Relaxed structures from a DFT study of cleavage through a sheet of Li on Cu sites in the (111) plane of Cu (Fm-3m); 4.52 Li per nm² or 1 per 4 primitive cells of the plane, neutral cell, cut between atomic planes 2.06 Å apart

They can include metastable forms, forms that only their symmetry keeps from distorting, and reference structures, such as a clean host or a free molecule. Many lattices were held, and may come from another functional. Learned potentials proposed many of the starting structures, and made any amorphous part.

A slab (27 Cu and 1 Li atoms), relaxed in r2SCAN with the first 4 atoms held:
28
Lattice="5.0534 0 0 2.5267 4.3764 0 0 0 24.9" pbc="T T F"
Cu 1.264 0.729 12.439
Cu 3.79 0.729 12.439
Cu 2.527 2.917 12.439
Cu 5.054 2.917 12.439
Cu 1.264 0.729 6.287
Cu 3.79 0.73 6.286
Cu 2.527 2.917 6.286
Cu 5.053 2.917 6.286
Cu 2.527 1.458 8.331
Cu 5.054 1.458 8.331
Cu 3.79 3.647 8.331
Cu 6.317 3.647 8.335
Cu 0.002 0.001 10.382
Cu 2.526 0.001 10.382
Cu 1.264 2.186 10.382
Cu 3.79 2.188 10.381
Cu 2.527 1.458 14.494
Cu 5.054 1.458 14.494
Cu 3.79 3.647 14.494
Cu 6.317 3.647 14.497
Cu 3.79 2.188 16.539
Cu 0.017 0.009 16.551
Cu 2.51 0.009 16.551
Cu 1.264 2.169 16.551
Cu 3.79 0.731 18.538
Cu 2.528 2.917 18.538
Cu 5.052 2.917 18.538
Li 1.264 0.729 19.349

A periodic cell of the crystal with a sheet of the guest (Cu27Li), relaxed in r2SCAN with its height free:
{"group": "R-3m", "cell": {"a": 5.053, "c": 43.377}, "sites": [["Cu", "6c", 0, 0, 0.1428], ["Cu", "6c", 0, 0, 0.2862], ["Cu", "6c", 0, 0, 0.4291], ["Cu", "9e", 0, 0.5, 0], ["Cu", "18h", 0.0004, 0.5002, 0.8571], ["Cu", "18h", 0.0005, 0.5003, 0.4285], ["Cu", "18h", 0.0013, 0.5007, 0.2854], ["Li", "3a", 0, 0, 0]]}
